Relaxed structures: amorphous Hf50Y33Zr17 oxynitride with 22% N

A learned potential made each cell by melting and quenching, and DFT then relaxed it at 0 K.

A cell of the glass, with its volume free (Hf19N14O49Y12Zr7), relaxed in r2SCAN+rVV10:
101
Lattice="11.1268 0 0 0 11.1268 0 0 0 11.1268" pbc="T T T"
O 9.114 4.183 0.069
Y 4.88 5.867 0.238
O 1.263 4.462 0.415
O 1.199 1.678 0.511
N 6.838 1.885 0.586
O 9.683 1.342 0.668
O 8.487 7.526 0.717
O 8.184 10.203 0.734
O 0.155 7.327 0.764
O 4.4 3.843 1.063
O 3.469 7.213 1.125
Hf 10.001 8.911 1.246
Hf 8.142 5.517 1.317
O 4.111 1.421 1.481
Hf 2.492 3.185 1.525
Hf 6.79 8.498 1.651
Hf 8.084 0.788 1.884
Hf 0.434 5.442 2.061
N 6.38 6.571 2.14
Hf 0.117 1.277 2.246
Hf 5.858 2.685 2.285
O 10.914 3.439 2.405
N 11.089 10.285 2.391
O 5.572 9.776 2.535
N 7.392 4.061 2.624
O 9.615 5.751 2.841
N 2.23 4.823 2.86
O 1.972 1.805 3.024
Zr 3.004 7.005 2.962
O 8.355 8.857 3.044
Y 3.604 11.057 3.066
O 2.808 9.02 3.177
O 9.475 1.383 3.298
N 6.716 1.197 3.427
O 0.916 7.181 3.365
Hf 6.131 5.393 3.743
Hf 0.909 9.289 3.827
Y 9.147 3.414 4.006
O 5.118 3.465 4.021
O 4.286 6.096 4.217
Y 9.063 7.242 4.547
Y 6.739 10.019 4.48
Y 3.234 4.22 4.803
O 4.645 0.275 4.868
N 1.804 10.737 4.931
N 7.267 5.982 5.266
Zr 5.993 1.737 5.445
O 10.775 8.599 5.351
O 5.217 8.808 5.466
O 7.734 2.878 5.86
O 10.618 2.939 5.885
N 8.028 8.682 5.923
Hf 0.908 1.029 6.014
O 1.958 5.724 6.01
O 2.073 2.759 6.058
O 7.143 0.212 6.311
O 10.436 5.896 6.449
Y 3.552 10.132 6.379
O 4.821 3.134 6.501
Hf 6.368 7.593 6.529
O 10.139 0.406 6.568
Hf 0.808 7.46 6.645
Hf 0.805 4.23 6.899
Y 6.545 4.503 7.037
O 4.962 6.047 6.989
O 2.695 8.086 7.004
Hf 9.462 9.678 6.957
O 4.843 0.703 7.466
N 2.05 0.577 7.586
Zr 9.357 2.328 7.581
Hf 3.422 2.203 7.809
Hf 3.201 6.127 7.862
O 10.993 8.723 7.931
O 7.574 6.492 8.002
O 2.651 4.17 8.079
O 5.773 8.91 8.176
Hf 6.563 10.889 8.222
Zr 9.483 5.528 8.283
N 10.749 3.796 8.447
N 8.19 3.865 8.358
O 1.11 6.467 8.456
N 8.371 9.847 8.693
O 7.834 1.299 9.01
O 10.515 1.233 9.211
O 5.486 3.021 9.415
O 3.944 6.696 9.565
O 9.77 6.914 9.618
Y 1.368 0.196 9.728
Y 7.747 7.873 9.674
O 3.089 1.716 9.779
Zr 0.513 7.948 9.928
Y 4.287 8.841 9.906
O 2.148 9.265 9.904
O 5.368 10.867 9.995
Hf 9.182 11.118 10.149
Zr 7.38 3.344 10.171
N 10.611 9.698 10.59
Zr 4.892 1.528 10.709
Y 10.894 3.113 10.655
O 6.887 5.262 10.748
O 5.972 8.092 10.976

A cell of the glass, with its volume free (Hf18N13O48Y13Zr6), relaxed in r2SCAN+rVV10:
98
Lattice="10.8552 0 0 0 10.8552 0 0 0 10.8552" pbc="T T T"
O 3.555 9.948 0.048
Hf 5.436 9.001 0.437
O 1.276 2.133 0.533
Hf 4.175 6.019 0.502
O 10.804 7.684 0.586
O 9.561 1.735 0.835
O 8.231 5.799 0.815
Y 5.597 3.017 0.911
O 7.391 9.256 0.969
Hf 8.992 3.852 1.1
N 0.077 4.437 1.082
Y 1.727 8.705 1.427
O 2.013 0.047 1.734
Y 7.786 0.428 1.712
O 3.754 1.963 1.709
O 2.52 6.647 1.664
N 5.289 7.506 1.83
O 9.822 10.166 1.862
Zr 0.278 0.965 1.986
Y 2.166 3.86 1.964
O 5.495 10.514 2.041
N 7.441 2.673 2.24
N 4.811 4.782 2.188
Y 10.397 6.344 2.266
Y 6.883 6.005 2.711
Zr 3.819 0.206 3.044
O 9.013 4.726 3.164
O 0.839 2.427 3.264
O 0.529 8.071 3.303
N 3.163 9.021 3.323
Hf 3.588 6.983 3.37
N 8.415 7.597 3.688
Y 6.265 8.967 3.699
Hf 9.693 9.211 3.743
N 2.626 4.866 3.879
Hf 4.478 3.924 4.049
O 0.344 10.783 3.99
Hf 8.05 3.209 4.065
O 8.028 10.525 4.115
O 4.025 1.982 4.338
O 5.369 7.005 4.426
O 6.573 4.54 4.528
O 4.968 10.448 4.713
Hf 0.554 1.613 5.067
Y 1.74 9.01 5.217
N 9.446 2.249 5.326
O 6.723 2.111 5.361
O 2.914 7.066 5.423
O 10.331 8.776 5.694
Hf 2.129 4.992 5.829
O 2.364 0.551 5.851
N 4.316 4.628 5.974
Y 8.935 6.92 5.963
Zr 8.096 0.708 6.069
Hf 4.535 0.976 6.114
N 0.176 5.78 6.269
O 1.329 3.057 6.386
Hf 4.819 6.702 6.392
O 6.814 7.453 6.454
Hf 6.267 3.939 6.573
O 10.807 0.459 6.874
O 6.186 0.003 6.983
O 8.145 4.816 7.047
O 8.385 9.716 7.064
Y 10.059 3.78 7.21
O 4.573 8.437 7.424
N 5.207 2.51 7.526
Hf 10.38 9.511 7.741
Hf 1.693 1.156 7.842
O 2.601 5.688 7.802
N 1.521 8.651 7.763
O 5.734 5.48 7.878
Zr 6.636 8.901 7.85
O 3.703 0.269 7.962
O 7.974 1.647 7.969
Hf 0.776 6.629 8.004
O 9.762 7.619 8.273
Y 4.001 4.116 8.748
Hf 5.989 1.078 8.835
O 10.761 2.326 8.819
Zr 3.263 9.236 8.833
O 2.415 2.552 9.036
O 10.779 5.075 8.963
Y 7.448 5.528 9.382
O 5.703 9.965 9.397
O 1.628 10.807 9.437
O 7.216 7.746 9.45
O 9.566 10.346 9.493
Hf 9.091 1.512 9.66
O 8.503 3.582 10
O 4.672 1.932 10.115
Hf 0.959 3.825 10.126
O 4.119 7.669 10.095
O 5.6 4.79 10.361
O 7.196 1.19 10.517
Y 9.013 8.49 10.629
N 2.778 4.617 10.672
Zr 2.914 1.103 10.757

A cell of the glass, with its volume free (Hf19N14O47Y12Zr6), relaxed in r2SCAN+rVV10:
98
Lattice="10.8277 0 0 0 10.8277 0 0 0 10.8277" pbc="T T T"
O 4.742 2.407 0.032
O 10.096 0.344 0.116
N 1.87 9.114 0.053
O 9.361 5.409 0.33
Hf 2.092 6.986 0.353
O 4.807 8.605 0.516
Hf 3.393 10.388 0.533
O 1.969 1.143 0.832
O 10.508 2.928 0.876
O 1.898 4.875 0.955
Y 5.371 6.382 0.98
Zr 10.759 9.242 0.971
Hf 8.321 0.753 1.273
O 7.516 6.996 1.319
Hf 6.681 9.092 1.433
O 4.578 4.391 1.546
O 7.612 2.791 1.565
N 0.32 7.155 1.565
Zr 10.762 4.902 1.744
N 8.666 9.571 1.762
N 6.296 0.339 1.878
Zr 5.607 2.602 1.854
O 3.32 6.698 2.111
Hf 0.632 1.678 2.321
N 3.601 10.135 2.614
O 9.486 1.226 2.871
O 5.862 7.779 2.872
O 0.346 9.666 2.965
O 1.208 3.399 3.053
Y 3.039 4.676 3.248
Hf 3.88 8.133 3.341
O 4.572 2.055 3.526
N 9.571 4.765 3.465
O 6.399 4.046 3.626
Y 7.779 6.358 3.632
Hf 0.461 7.454 3.612
Hf 5.428 0.102 3.831
Y 8.339 2.924 3.783
Hf 9.044 9.696 3.818
O 1.004 1.041 4.213
O 1.307 5.691 4.192
N 9.438 7.794 4.337
Hf 2.218 10.227 4.326
N 2.081 8.243 4.463
N 7.049 9.635 4.509
O 6.728 1.459 4.938
O 4.374 6.948 4.897
N 4.211 9.812 5.111
Hf 0.175 4.261 5.203
Hf 5.425 3.091 5.25
O 3.675 4.033 5.348
O 9.491 10.743 5.47
O 9.583 2.595 5.563
O 7.206 6.867 5.704
Hf 5.749 8.289 5.786
Hf 0.171 0.975 6.248
O 1.157 2.735 6.249
O 1.654 10.454 6.323
O 6.779 4.068 6.441
Y 2.712 7.042 6.407
Hf 7.53 10.746 6.367
N 9.804 5.013 6.582
Y 9.175 7.324 6.628
O 4.649 1.935 6.817
O 1.76 5.084 6.934
O 0.515 7.435 7.042
Zr 2.883 3.267 7.327
Hf 8.574 3.335 7.269
N 5.946 9.756 7.288
Y 3.713 10.693 7.288
O 5.036 6.982 7.412
O 8.642 9.334 7.554
N 8.052 1.331 7.724
O 3.063 8.671 8.017
Zr 5.961 5.286 8.057
O 10.695 0.295 8.3
O 2.449 1.508 8.321
Hf 0.238 5.298 8.306
Y 0.959 8.892 8.547
N 4.49 4.035 8.581
O 9.178 6.322 8.68
O 10.041 3.39 8.793
O 7.253 3.796 8.921
Y 5.83 1.823 8.952
Y 5.242 8.539 9.086
Hf 8.823 10.562 9.139
O 1.783 3.848 9.23
O 1.101 6.692 9.499
O 4.473 10.731 9.605
Y 0.781 1.833 9.73
O 6.537 6.488 9.706
O 9.881 8.713 9.962
O 7.709 1.201 10.228
O 7.312 9.089 10.218
O 3.796 6.12 10.299
Hf 8.462 7.176 10.303
Zr 3.45 4.112 10.426
Y 8.636 3.521 10.519

A cell of the glass, with its volume free (Hf19N14O49Y12Zr7), relaxed in r2SCAN+rVV10:
101
Lattice="10.9466 0 0 0 10.9466 0 0 0 10.9466" pbc="T T T"
O 5.128 8.052 0.223
N 8.115 8.365 0.203
O 10.367 3.692 0.289
Zr 6.504 4.105 0.693
O 4.451 4.849 0.715
Y 9.76 9.972 0.7
Y 3.818 10.455 0.723
N 7.428 2.318 0.769
O 5.952 10.713 0.755
Hf 8.756 6.53 1.033
Y 0.975 5.055 1.153
Hf 3.843 6.828 1.175
O 2.143 2.912 1.44
O 10.661 1.187 1.581
Hf 6.803 9.007 1.755
Y 9.204 2.974 1.98
O 7.967 4.873 2.019
O 3.001 8.373 2.184
N 8.121 10.43 2.241
O 2.155 10.835 2.222
O 4.343 1.346 2.299
O 10.423 6.128 2.252
Y 6.557 1.207 2.464
O 2.643 5.352 2.534
Zr 3.872 3.435 2.728
O 5.822 3.731 2.722
O 5.115 6.675 2.72
O 10.464 9.231 2.692
Hf 1.246 1.627 2.843
O 7.862 7.401 2.772
O 0.223 3.468 3.343
Zr 1.383 9.443 3.493
N 5.319 9.55 3.456
Hf 9.358 10.854 3.805
Y 9.94 7.327 3.95
N 8.513 1.817 3.972
Y 6.896 5.574 3.957
O 1.359 7.472 4.025
Hf 4.08 7.922 3.992
O 2.788 1.826 4.294
Zr 4.245 0.098 4.363
N 0.375 0.559 4.372
Y 1.705 5.195 4.499
O 3.748 4.165 4.617
O 8.884 4.732 4.645
O 5.649 1.71 4.72
Hf 9.841 3.131 5.007
N 2.884 9.552 5.065
O 5.512 7.022 5.226
O 8.342 7.12 5.446
O 10.817 9.032 5.389
N 8.308 10.265 5.427
O 3.035 6.744 5.589
O 0.125 6.291 5.849
Y 6.767 8.65 5.922
Hf 7.251 1.128 5.971
Hf 1.438 1.226 5.977
N 0.883 3.218 6.123
O 5.59 10.546 6.141
Zr 4.5 2.851 6.154
Hf 1.453 7.976 6.295
O 5.793 4.706 6.363
O 8.858 2.334 6.575
O 3.372 1.061 6.748
Hf 4.499 6.23 6.888
Hf 9.585 9.719 6.974
Hf 9.425 6.653 7.069
N 6.086 2.233 7.33
N 0.12 0.265 7.361
O 3.483 4.206 7.5
O 5.144 8.166 7.581
Zr 4.22 10.134 7.61
O 8.139 8.24 7.748
Hf 1.366 4.282 7.83
O 8.316 5.199 7.822
O 2.166 6.385 7.94
N 10.845 8.237 7.907
O 2.398 9.217 7.869
O 8.121 0.159 8.004
Hf 6.649 4.012 8.186
Zr 9.598 1.543 8.306
O 10.771 5.526 8.363
O 10.868 3.048 8.785
O 5.282 5.776 8.778
Hf 0.992 10.175 9.041
O 8.204 2.886 9.142
O 4.876 10.695 9.311
Hf 0.846 7.095 9.446
Y 6.693 7.568 9.532
Hf 9.413 4.556 9.609
O 2.102 3.741 9.694
Hf 3.956 4.503 9.721
Y 6.521 1.203 9.818
N 5.475 3.246 9.814
O 10.37 0.399 9.934
O 2.249 0.327 10.114
N 7.677 5.5 10.423
O 0.661 8.843 10.507
Y 0.94 2.06 10.65
O 10.39 6.232 10.641
O 2.345 6.352 10.748

A cell of the glass, with its volume free (Hf18N13O48Y13Zr6), relaxed in r2SCAN+rVV10:
98
Lattice="10.7802 0 0 0 10.7802 0 0 0 10.7802" pbc="T T T"
Hf 2.197 2.203 0.106
N 1.527 4.351 0.102
O 9.116 0.126 0.287
O 1.173 0.417 0.312
Y 8.719 8.668 0.333
Y 1.99 9.155 0.446
O 6.798 4.805 0.513
O 1.45 6.984 0.9
O 6.743 7.503 0.94
O 8.72 2.769 0.99
O 5.894 10.253 1.005
Hf 7.465 0.99 1.162
N 4.464 5.804 1.317
N 9.449 6.166 1.271
Y 5.188 3.352 1.46
O 3.569 1.579 1.609
N 10.722 8.989 1.58
Hf 2.438 5.422 1.729
O 0.923 2.416 1.814
Hf 4.818 7.854 2.017
Y 10.433 0.328 2.085
Hf 7.473 5.996 2.204
Y 10.147 3.956 2.325
O 3.451 9.448 2.265
O 8.25 10.425 2.628
Hf 4.902 0.244 2.698
N 6.309 1.722 2.692
Hf 10.637 7.382 2.711
O 6.304 4.419 3.088
O 0.872 5.474 3.093
Zr 2.312 2.099 3.231
N 3.318 3.946 3.284
O 3.28 6.879 3.288
N 6.03 7.109 3.512
O 8.659 4.953 3.647
O 1.227 0.298 3.657
O 9.714 2.128 3.809
Hf 4.753 5.487 3.78
O 8.791 7.704 3.796
Y 7.542 2.911 4.348
N 5.544 9.832 4.312
O 3.825 1.198 4.403
O 0.916 7.976 4.414
Hf 7.885 9.632 4.391
Y 2.472 9.47 4.65
O 1.534 2.563 5.08
Y 1.863 6.128 5.147
O 7.367 0.904 5.341
Hf 0.017 1.043 5.275
O 9.528 10.266 5.291
Hf 8.708 6.195 5.353
O 5.563 2.949 5.665
Hf 3.381 3.236 5.735
O 4.166 5.12 5.671
O 10.581 5.599 5.742
Hf 5.292 8.354 5.848
Zr 5.391 0.809 5.858
O 6.722 6.8 6.177
N 3.274 7.713 6.165
O 8.156 4.43 6.266
O 1.386 10.603 6.345
O 7.113 9.302 6.413
O 4.076 10.178 6.601
O 9.182 7.554 6.798
O 10.022 1.914 6.869
O 2.019 4.209 6.956
Y 6.031 4.941 7.088
Y 10.337 4.015 7.179
O 3.828 2.007 7.291
Y 8.228 0.364 7.382
Y 0.211 8.413 7.722
Hf 2.64 0.197 7.902
O 6.085 0.677 7.897
Hf 7.585 7.881 7.981
O 5.326 8.245 8.07
Hf 3.282 7.573 8.21
O 9.983 10.177 8.255
O 6.415 3.595 8.662
N 4.258 5.693 8.715
N 1.468 6.408 8.67
N 2.175 9.237 8.847
O 1.62 1.892 8.933
Zr 2.542 4.645 8.91
O 7.119 6.142 8.889
O 8.54 1.989 9.017
Hf 5.15 2.097 8.997
O 9.769 4.554 9.286
N 7.416 9.388 9.342
Y 10.395 0.984 9.494
O 9.776 7.621 9.48
O 4.005 0.455 9.606
Zr 5.498 9.71 9.693
Zr 8.035 3.65 9.967
O 3.855 3.218 10.155
Hf 0.034 6.061 10.305
Zr 5.554 6.24 10.268
O 4.406 8.111 10.575
O 6.287 2.031 10.675

A cell of the glass, with its volume free (Hf20N14O49Y12Zr6), relaxed in r2SCAN+rVV10:
101
Lattice="11.1334 0 0 0 11.1334 0 0 0 11.1334" pbc="T T T"
Hf 10.935 8.485 0.047
Y 0.869 5.283 0.136
O 6.601 6.827 0.328
O 5.338 3.851 0.647
O 9.426 7.167 0.716
Y 9.14 0.108 0.763
Zr 3.016 8.173 0.881
O 6.824 1.648 1.144
Y 1.89 1.849 1.143
O 1.08 7.245 1.297
O 8.232 4.472 1.44
Hf 3.917 5.072 1.447
N 7.58 9.777 1.47
O 10.55 2.058 1.604
O 4.102 1.24 1.688
O 2.178 4.046 1.677
Zr 5.925 10.744 1.67
N 10.743 9.488 1.894
O 4.86 8.783 1.952
Zr 6.662 3.492 2.246
O 10.821 5.29 2.182
Y 6.858 7.702 2.296
O 2.47 9.211 2.489
Hf 9.766 3.6 2.607
Hf 10.389 7.357 2.597
O 5.845 5.473 2.66
N 3.376 6.403 2.987
Hf 0.985 10.242 3.31
N 1.904 0.995 3.409
O 8.612 7.03 3.479
N 6.189 0.492 3.649
Hf 4.014 1.203 3.69
Y 1.32 5.263 3.729
N 5.086 3.157 3.788
N 8.029 3.18 3.932
Hf 3.657 8.319 3.958
N 10.814 3.7 4.446
Zr 4.725 5.135 4.374
N 0.123 7.163 4.424
O 4.182 10.304 4.374
O 5.677 8.042 4.563
O 8.188 9.411 4.745
O 10.892 10.887 4.725
Hf 6.497 2.055 5.008
O 1.961 9.355 4.983
Zr 6.247 10.106 5.051
Y 0.584 1.769 5.175
O 2.818 4.498 5.165
Hf 8.994 7.422 5.45
O 4.543 1.393 5.744
Hf 9.182 3.619 5.743
O 3.475 7.217 5.707
O 9.594 1.623 5.886
Hf 9.308 10.701 5.856
Hf 0.871 8.055 6.125
O 7.293 0.356 6.158
N 5.386 5.413 6.32
O 9.277 5.6 6.304
Y 3.191 10.807 6.468
O 7.228 3.062 6.723
O 7.439 7.771 6.665
N 10.136 8.66 6.684
Hf 5.48 7.494 6.762
Hf 3.068 5.469 6.91
O 5.026 9.559 6.867
O 1.416 1.019 7.116
N 1.366 6.477 7.4
O 1.839 9.23 7.762
O 9.548 10.943 7.828
O 9.82 3.357 7.864
Zr 5.842 4.041 7.91
O 3.812 3.906 7.992
Y 7.917 1.335 8.232
Y 10.505 5.612 8.289
O 3.986 6.797 8.261
O 3.751 0.263 8.516
Y 8.391 8.855 8.518
Y 2.524 2.26 8.724
O 6.137 8.127 8.777
Y 0.396 10.735 8.751
O 7.037 10.594 8.851
Hf 2.241 7.724 9.014
O 6.044 2.357 9.141
Hf 5.152 10.076 9.084
O 8.908 6.852 9.207
O 1.11 3.943 9.296
O 6.492 5.276 9.322
Hf 10.467 2.823 9.684
O 0.535 6.953 9.835
Hf 5.266 6.793 10.018
O 0.81 1.301 10.093
O 9.025 1.498 10.119
O 4.051 8.604 10.159
O 9.912 9.822 10.153
N 9.97 4.581 10.478
O 1.638 9.163 10.539
O 3.293 2.411 10.683
Hf 8.365 5.775 10.821
O 5.249 11.047 10.849
Hf 5.207 1.967 10.94
N 3.402 6.262 11.044
